Relaxed surfaces of TiHf3Ge4Ni4 (I-42m)

Miller indices refer to the conventional cell with roughly a = 5.8 Å, c = 11.5 Å. A slab's termination, or an adsorbate's site, needn't be the most stable one. Unless it was free, the lattice is the bulk crystal's, which may come from another functional.

A (001) slab (8 Ge, 6 Hf, 8 Ni and 2 Ti atoms), relaxed in r2SCAN with the first 10 atoms held:
24
Lattice="5.7736 0 0 0 5.7736 0 0 0 26.5401" pbc="T T F"
Ge 0 0 11.783
Hf 2.887 0 11.795
Hf 0 2.887 11.795
Ge 2.887 2.887 11.808
Ni 4.294 1.479 13.27
Ni 1.479 4.294 13.27
Hf 0 0 14.68
Ge 2.887 0 14.68
Ge 0 2.887 14.68
Ti 2.887 2.887 14.68
Ni 1.366 4.407 7.739
Ge 2.915 0.007 8.85
Ge 5.766 2.858 8.85
Hf 2.961 2.813 8.92
Ti 5.698 0.076 8.99
Ni 1.42 1.421 10.349
Ni 4.353 4.353 10.349
Ni 1.484 1.487 16.064
Ni 4.287 4.289 16.064
Hf 0.095 2.982 17.534
Hf 2.791 5.679 17.534
Ge 5.767 0.006 17.602
Ge 2.893 2.881 17.611
Ni 4.335 1.439 18.791

A (001) slab (8 Ge, 6 Hf, 8 Ni and 2 Ti atoms), relaxed in r2SCAN with the first 12 atoms held:
24
Lattice="5.7736 0 0 0 5.7736 0 0 0 25.0777" pbc="T T F"
Ni 1.408 1.408 10.32
Ni 4.366 4.366 10.32
Ge 0 0 11.783
Hf 2.887 0 11.795
Hf 0 2.887 11.795
Ge 2.887 2.887 11.808
Ni 4.294 1.479 13.27
Ni 1.479 4.294 13.27
Hf 0 0 14.68
Ge 2.887 0 14.68
Ge 0 2.887 14.68
Ti 2.887 2.887 14.68
Ni 4.419 1.354 7.631
Ni 1.354 4.419 7.631
Ge 2.887 0 8.816
Ge 0 2.887 8.816
Hf 2.887 2.887 8.932
Ti 0 0 9.004
Ni 1.481 1.481 16.07
Ni 4.293 4.293 16.07
Hf 2.887 0 17.545
Hf 0 2.887 17.545
Ge 0 0 17.589
Ge 2.887 2.887 17.583

A (112) slab (16 Ge, 12 Hf, 16 Ni and 4 Ti atoms), relaxed in r2SCAN with the first 24 atoms held:
48
Lattice="7.0683 0 0 0 8.1651 0 0 0 26.6717" pbc="T T F"
Ge 0.007 0 10.847
Ge 3.531 2.041 10.84
Ge 7.055 4.083 10.833
Ge 3.531 6.124 10.84
Ni 4.712 4.083 11.613
Ni 4.653 0 11.696
Ni 1.201 1.991 11.692
Ni 1.201 6.174 11.692
Ti 2.352 0 12.506
Hf 5.886 2.041 12.506
Hf 2.352 4.083 12.506
Hf 5.886 6.124 12.506
Ge 4.697 0 14.165
Ge 1.173 2.041 14.173
Ge 4.718 4.083 14.18
Ge 1.173 6.124 14.173
Ni 2.354 0 14.946
Ni 5.911 2.092 15.025
Ni 2.295 4.083 15.028
Ni 5.911 6.073 15.025
Hf 7.063 0 15.839
Hf 3.528 2.041 15.839
Ti 7.063 4.083 15.839
Hf 3.528 6.124 15.839
Ge 2.374 0 7.746
Ge 5.868 2.08 7.79
Ge 2.375 4.083 7.805
Ge 5.868 6.085 7.79
Ni 0.001 0 8.286
Ni 3.553 2.082 8.33
Ni 3.553 6.083 8.33
Ni 7.021 4.083 8.352
Ti 4.707 4.083 9.141
Hf 4.714 0 9.154
Hf 1.176 2.031 9.154
Hf 1.176 6.134 9.154
Ge 2.346 0 17.515
Ge 5.895 2.059 17.503
Ge 2.335 4.083 17.504
Ge 5.895 6.106 17.503
Ni 7.066 4.083 18.316
Ni 7.028 0 18.39
Ni 3.545 2.01 18.393
Ni 3.545 6.155 18.393
Ti 4.713 0 18.956
Hf 1.17 2.041 19.148
Hf 4.708 4.083 19.141
Hf 1.17 6.124 19.148

A (110) slab (12 Ge, 9 Hf, 12 Ni and 3 Ti atoms), relaxed in r2SCAN with the first 12 atoms held:
36
Lattice="7.0683 0 0 -2.3523 6.6654 0 0 0 25.257" pbc="T T F"
Hf 3.534 0 11.633
Ge 1.179 1.666 11.633
Ni 3.509 2.518 11.583
Hf -1.176 3.333 11.633
Ge 3.537 4.999 11.633
Ni -1.201 5.851 11.684
Ti 0 0 13.674
Ge 4.723 1.659 13.674
Ni -0.001 2.439 13.674
Hf 2.358 3.333 13.674
Ge -0.007 5.006 13.674
Ni 2.415 5.855 13.674
Hf -1.095 3.27 7.528
Hf 1.268 6.61 7.528
Ge 1.312 1.599 7.617
Ge 3.644 4.896 7.617
Ni -1.127 5.799 7.627
Ni 3.551 2.489 7.694
Hf 7.067 0.001 9.598
Ge 4.712 1.667 9.577
Ni 0.027 2.536 9.581
Ti 2.352 3.337 9.607
Ge 0.028 4.982 9.574
Ni 2.333 5.796 9.581
Ge 1.174 1.641 15.718
Hf -1.175 3.336 15.726
Ge 3.559 5.012 15.718
Ni -1.225 5.868 15.654
Hf 1.179 6.663 15.726
Ni 3.49 2.532 15.774
Ti 2.342 3.344 17.632
Ge 4.858 1.564 17.707
Ni 0.076 2.48 17.675
Ni 2.402 5.769 17.675
Ge 0.08 4.944 17.771
Hf -2.246 6.59 17.769

A (101) slab (8 Ge, 6 Hf, 8 Ni and 2 Ti atoms), relaxed in r2SCAN with the first 9 atoms held:
24
Lattice="5.7736 0 0 -2.8868 6.4519 0 0 0 24.6695" pbc="T T F"
Hf 0 5.16 10.71
Ge 2.887 5.16 10.71
Ni 4.294 3.237 11.402
Hf 0 1.288 12
Ge 2.887 1.3 12.006
Ni 1.479 5.759 12.663
Ge 0 3.869 13.291
Ti 2.887 3.869 13.291
Ni 1.479 1.978 13.919
Ni 4.382 1.808 7.599
Ge -0.022 6.439 8.061
Ti 0.028 0.078 8.29
Ni 1.472 4.609 8.81
Ge 0.043 2.649 9.347
Hf 2.908 2.561 9.433
Ni 1.4 0.645 10.056
Ge 0.037 0.018 14.606
Hf 0.03 6.451 14.598
Ni -1.502 4.5 15.127
Ge 2.953 2.53 15.86
Hf 0.102 2.679 15.913
Ni 4.35 0.604 16.484
Hf 2.741 4.932 17.02
Ge -0.092 5.152 17.182

A (102) slab (24 Ge, 18 Hf, 24 Ni and 6 Ti atoms), relaxed in r2SCAN:
72
Lattice="5.7736 0 0 0 16.3252 0 0 0 25.2998" pbc="T T F"
Hf 2.962 2.017 7.53
Ge 0.087 6.127 7.542
Hf 2.97 6.126 7.54
Hf 2.962 14.298 7.53
Ge 0.121 2.008 7.62
Ni 1.476 4.07 7.615
Ni 1.487 8.2 7.629
Ge 0.122 10.21 7.596
Ni 1.495 12.22 7.642
Ge 0.117 14.299 7.609
Ti 2.866 10.202 7.654
Ni 1.427 16.317 7.692
Ni 4.247 10.203 9.538
Ni 4.307 1.994 9.58
Ge 2.876 4.079 9.578
Hf 5.749 4.088 9.581
Ni 4.229 6.115 9.644
Ge 2.868 8.141 9.586
Hf 5.744 8.15 9.583
Hf 5.745 12.248 9.592
Ge 2.876 12.263 9.573
Ni 4.302 14.332 9.584
Ge 2.868 16.323 9.576
Ti 5.736 16.32 9.607
Ni 1.387 0.002 11.587
Hf 2.855 2.039 11.624
Ge 5.745 2.031 11.62
Ni 1.455 4.126 11.622
Ti 2.845 6.114 11.626
Ge 5.744 6.119 11.634
Ni 1.453 8.111 11.632
Hf 2.853 10.204 11.621
Ge 5.749 10.208 11.644
Hf 2.851 14.286 11.634
Ge 5.743 14.286 11.636
Ni 1.381 12.244 11.681
Ni 4.268 6.119 13.619
Ge 2.858 0.006 13.68
Ni 4.273 2.035 13.712
Ge 2.856 4.076 13.664
Hf 5.738 4.076 13.666
Ge 2.862 8.154 13.656
Hf 5.74 8.158 13.678
Ni 4.34 10.251 13.667
Ge 2.857 12.243 13.666
Ti 5.732 12.248 13.674
Ni 4.342 14.236 13.678
Hf 5.742 16.323 13.676
Ni 1.42 0.043 15.72
Ti 2.849 2.042 15.693
Ge 5.755 2.039 15.724
Ni 1.415 4.031 15.716
Hf 2.858 6.114 15.708
Ge 5.762 6.099 15.727
Hf 2.857 10.212 15.717
Ge 5.755 10.221 15.714
Ni 1.342 12.247 15.655
Hf 2.862 14.274 15.718
Ge 5.763 14.283 15.722
Ni 1.36 8.159 15.762
Ni 4.313 2.045 17.608
Ti 5.753 8.16 17.645
Ge 3.008 0.029 17.679
Ge 3.004 4.063 17.691
Ni 4.381 6.142 17.658
Ge 3.009 8.152 17.704
Ni 4.374 10.162 17.671
Ni 4.363 14.292 17.684
Hf 0.075 0.019 17.77
Hf 0.075 4.064 17.77
Hf 0.083 12.236 17.76
Ge 2.974 12.235 17.757

A (111) slab (24 Ge, 18 Hf, 24 Ni and 6 Ti atoms), relaxed in r2SCAN with the first 28 atoms held:
72
Lattice="8.1651 0 0 -4.0825 12.241 0 0 0 26.5505" pbc="T T F"
Ge 4.083 1.346 11.349
Ge 0 1.37 11.357
Hf -2.041 7.479 11.353
Hf 2.041 7.479 11.353
Ni 1.991 2.749 11.845
Ni 6.174 2.749 11.845
Ti 0 4.078 12.315
Hf 4.083 4.078 12.315
Ge -2.041 10.199 12.315
Ge 2.041 10.199 12.315
Ni 0 11.545 12.738
Ni 4.083 11.511 12.833
Hf 2.041 0.677 13.277
Hf 6.124 0.677 13.277
Ge 0 6.786 13.273
Ge 4.083 6.81 13.282
Ni -2.092 8.188 13.769
Ni 2.092 8.188 13.769
Ge 2.041 3.397 14.24
Ge 6.124 3.397 14.24
Hf 0 9.518 14.24
Ti 4.083 9.518 14.24
Ni 0 4.744 14.662
Ni 4.083 4.71 14.758
Ge 4.083 0.009 15.206
Hf 2.041 6.117 15.202
Hf 6.124 6.117 15.202
Ge 4.083 12.226 15.198
Ge 0 3.012 7.747
Ge 4.083 3.008 7.787
Ni 2.066 4.2 8.11
Ni 6.099 4.2 8.11
Hf 0 5.657 8.54
Ti 4.083 5.583 8.637
Ge -2.009 11.661 8.756
Ge 2.009 11.661 8.756
Ni 0 0.691 8.921
Ni 4.083 0.669 8.978
Hf 2.032 2.09 9.394
Hf 6.133 2.09 9.394
Ge 4.083 8.173 9.421
Ge 0 8.248 9.497
Ni -1.993 9.529 9.858
Ni 1.993 9.529 9.858
Ge 2.02 4.789 10.423
Ge 6.145 4.789 10.423
Ti 0 10.841 10.352
Hf 4.083 10.827 10.361
Ni 0 6.057 10.938
Ni 4.083 6.098 10.865
Ni 2.087 1.348 15.694
Ni 6.078 1.348 15.694
Hf 0 2.711 16.128
Ti 4.083 2.707 16.113
Ge -2.06 8.886 16.164
Ge 2.06 8.886 16.164
Ni 4.083 10.227 16.623
Ni 0 10.208 16.705
Ge 0 5.477 17.126
Ge 4.083 5.463 17.113
Hf -2.038 11.603 17.203
Hf 2.038 11.603 17.203
Ni -2.012 6.85 17.637
Ni 2.012 6.85 17.637
Ti 0 8.155 17.875
Ge 2.064 2.182 18.042
Ge 6.101 2.182 18.042
Hf 4.083 8.199 18.055
Ni 4.083 3.453 18.401
Ni 0 3.472 18.485
Hf 2.05 4.793 18.994
Hf 6.115 4.793 18.994

A (103) slab (16 Ge, 12 Hf, 16 Ni and 4 Ti atoms), relaxed in r2SCAN with the first 18 atoms held:
48
Lattice="5.7736 0 0 -2.8868 10.4065 0 0 0 27.3684" pbc="T T F"
Ni 1.408 6.009 11.408
Ge 0 7.991 11.844
Hf 2.887 7.998 11.855
Ni 1.479 10.047 12.262
Ti 0 1.594 12.655
Ge 2.887 1.594 12.655
Ni 4.366 3.547 13.048
Hf 0 5.596 13.455
Ge 2.887 5.603 13.466
Ni -1.479 7.585 13.903
Hf 0 9.598 14.256
Ge 2.887 9.598 14.256
Ni 1.408 1.204 14.609
Ge 0 3.186 15.046
Hf 2.887 3.193 15.056
Ni 1.479 5.242 15.463
Ge 0 7.196 15.856
Ti 2.887 7.196 15.856
Ni 1.345 6.742 7.677
Ge 0.01 8.753 7.802
Hf 2.925 8.7 7.917
Ni 4.378 0.352 8.297
Hf 0.101 2.406 8.636
Ge 2.995 2.402 8.625
Ni 4.401 4.433 9.087
Ge 2.927 6.334 9.425
Ti -0.011 6.448 9.534
Ni -1.439 8.379 9.87
Ge 0.024 0.009 10.246
Hf 2.908 0.002 10.231
Ni 1.377 1.985 10.699
Ge 0.015 4 11.029
Hf 2.897 3.992 11.029
Ni 1.471 9.145 16.254
Ge 2.915 0.749 16.697
Hf 0.011 0.787 16.668
Ni 4.263 2.78 17.112
Hf 0 4.796 17.461
Ge 2.893 4.817 17.468
Ni -1.504 6.807 17.764
Ge 2.97 8.859 18.244
Hf 0.125 8.691 18.325
Ni 1.517 0.432 18.602
Ti 2.855 2.429 18.945
Ge 0.127 2.39 19.03
Ni 1.463 4.412 19.376
Hf 2.744 6.605 19.691
Ge -0.083 6.389 19.872

A (213) slab (20 Ge, 15 Hf, 20 Ni and 5 Ti atoms), relaxed in r2SCAN with the first 23 atoms held:
60
Lattice="7.0683 0 0 2.358 12.6929 0 0 0 26.2482" pbc="T T F"
Ti 2.352 6.128 11.245
Ge 3.531 12.475 11.245
Ni 4.712 10.302 11.455
Ge 4.718 1.75 11.788
Hf 5.886 8.098 11.781
Ni 8.269 12.3 12.08
Ge 1.173 3.721 12.317
Hf 2.352 10.068 12.317
Ni 2.295 1.527 12.606
Ge 4.697 5.693 12.846
Hf 5.886 12.037 12.853
Ni 5.911 3.449 13.125
Ti 7.063 1.314 13.389
Ge 8.242 7.661 13.389
Ni 2.354 5.488 13.599
Hf 3.528 3.284 13.925
Ge 4.718 9.628 13.932
Ni 5.911 7.486 14.224
Hf 7.063 5.253 14.46
Ge 8.242 11.6 14.46
Ni 2.295 9.406 14.75
Ge 2.339 0.879 14.989
Hf 3.528 7.223 14.996
Ge 2.347 11.151 7.684
Ni 3.562 9.19 7.962
Ge 3.512 0.472 8.265
Ni 7.05 11.078 8.369
Hf 8.219 8.802 8.667
Ni 1.203 0.323 8.806
Ge 7.082 2.514 8.801
Ti 4.682 10.898 9.158
Ni 4.736 2.378 9.327
Ge 3.525 4.521 9.381
Hf 5.892 0.152 9.606
Ge 7.061 6.519 9.654
Ni 1.228 4.394 9.887
Hf 2.364 2.154 10.134
Ge 3.542 8.474 10.211
Ni 4.652 6.342 10.407
Hf 5.921 4.185 10.678
Ge 7.049 10.464 10.704
Ni 8.275 8.279 11.016
Ni 5.89 11.366 15.245
Ge 5.896 2.8 15.529
Ti 7.059 9.196 15.486
Ni 7.066 0.656 15.765
Ge 2.354 4.774 16.066
Hf 3.531 11.12 16.18
Ni 3.547 2.619 16.386
Ge 5.895 6.76 16.621
Hf 4.706 0.39 16.659
Ni 7.042 4.558 16.91
Hf 1.174 2.363 17.118
Ge 2.244 8.733 17.107
Ni 3.561 6.468 17.411
Ti 4.722 4.374 17.471
Ge 5.911 10.716 17.644
Ni 7.026 8.511 17.792
Hf 1.203 6.31 18.14
Hf 4.574 8.532 18.37

A (105) slab (40 Ge, 30 Hf, 40 Ni and 10 Ti atoms), relaxed in r2SCAN:
120
Lattice="5.7736 0 0 0 31.089 0 0 0 25.7156" pbc="T T F"
Ge 2.923 31.031 7.588
Ti 5.531 30.803 7.767
Ge 5.677 6.421 8.046
Ni 4.222 10.869 7.98
Ge 2.817 21.997 8.002
Ni 1.4 26.524 7.98
Hf 5.624 21.8 8.129
Hf 2.746 6.2 8.185
Ni 4.373 1.788 8.383
Ni 1.53 17.502 8.367
Ge 2.888 12.796 8.501
Hf 0.037 12.745 8.596
Ge 0.014 28.351 8.587
Hf 2.971 28.476 8.613
Ni 1.469 8.294 8.895
Ni 4.383 23.894 8.861
Ge 0.044 19.271 9.04
Ge 2.951 3.687 9.135
Hf 0.097 3.849 9.101
Hf 3 19.416 9.068
Ni 4.36 14.672 9.351
Ni 1.397 30.279 9.416
Ge 0.02 10.118 9.609
Ge 2.943 25.732 9.588
Ti 2.845 10.189 9.742
Ti 5.771 25.785 9.717
Ni 4.257 5.583 10.042
Ge 2.962 16.602 10.049
Ni 1.38 21.155 9.969
Hf 0.043 16.639 10.142
Ge 0.034 1.108 10.183
Hf 2.911 1.077 10.213
Ni 1.435 12.019 10.459
Ni 4.36 27.59 10.494
Hf 0.006 7.492 10.712
Ge 2.893 7.493 10.712
Ge 0.023 23.072 10.661
Hf 2.906 23.073 10.652
Ni 1.463 2.988 11.029
Ni 4.383 18.548 10.967
Ge 0.025 13.943 11.214
Hf 2.907 13.943 11.195
Hf 0.004 29.488 11.313
Ge 2.896 29.484 11.309
Ni 4.277 9.384 11.488
Ni 1.41 24.952 11.467
Ge 2.898 20.369 11.746
Ti 2.868 4.807 11.85
Ge 5.765 4.813 11.824
Ti 0 20.363 11.767
Ni 1.41 15.794 12.045
Ni 4.311 0.255 12.134
Hf 5.74 11.246 12.322
Ge 2.867 11.264 12.33
Hf 2.881 26.793 12.345
Ge 0.003 26.806 12.356
Ni 4.378 22.205 12.518
Ni 1.477 6.643 12.593
Ge 0.005 17.683 12.818
Hf 2.897 17.679 12.806
Hf 0.01 2.15 12.909
Ge 2.892 2.145 12.898
Ni 4.363 13.185 13.123
Ni 1.491 28.712 13.198
Hf 2.854 8.582 13.393
Ge 5.753 8.564 13.386
Ge 2.889 24.111 13.36
Hf 5.768 24.124 13.37
Ni 1.424 19.573 13.581
Ni 4.297 4.034 13.67
Ge 2.879 15.015 13.891
Ti 5.755 15.021 13.866
Ti 2.887 30.554 13.948
Ge 0.012 30.548 13.969
Ni 1.39 10.444 14.228
Ni 4.297 25.965 14.249
Ge 0.009 21.433 14.407
Hf 2.891 21.429 14.403
Hf 0.02 5.885 14.521
Ge 2.912 5.886 14.501
Ni 1.496 1.28 14.749
Ni 4.35 16.84 14.687
Ge 0.006 12.335 15.004
Hf 2.893 12.336 15.003
Hf 0.019 27.844 15.064
Ge 2.91 27.845 15.055
Ni 1.473 23.327 15.221
Ni 4.322 7.809 15.257
Ge 2.921 18.721 15.532
Hf 0.024 18.751 15.503
Hf 2.929 3.189 15.574
Ge 0.075 3.226 15.667
Ni 1.37 14.245 15.673
Ni 4.267 29.762 15.746
Ti 5.732 9.639 15.973
Ti 2.884 25.132 15.998
Ge 2.907 9.71 16.107
Ge 0.056 25.185 16.128
Ni 4.284 20.638 16.3
Ni 1.474 5.156 16.365
Hf 0.113 0.412 16.648
Hf 2.984 15.98 16.615
Ge 0.064 16.141 16.581
Ge 2.931 0.557 16.676
Ni 4.355 11.534 16.82
Ni 1.496 27.023 16.855
Hf 2.924 7.083 17.12
Hf 0.085 22.441 17.103
Ge 2.901 22.566 17.129
Ge 0.001 7.033 17.215
Ni 4.416 2.327 17.349
Ni 1.486 18.04 17.333
Hf 5.633 13.628 17.53
Hf 2.737 29.118 17.587
Ni 1.335 8.959 17.736
Ge 2.791 13.407 17.67
Ni 4.287 24.393 17.735
Ge 5.704 28.92 17.713
Ti 2.645 20.114 17.948
Ge 0.036 19.886 18.128
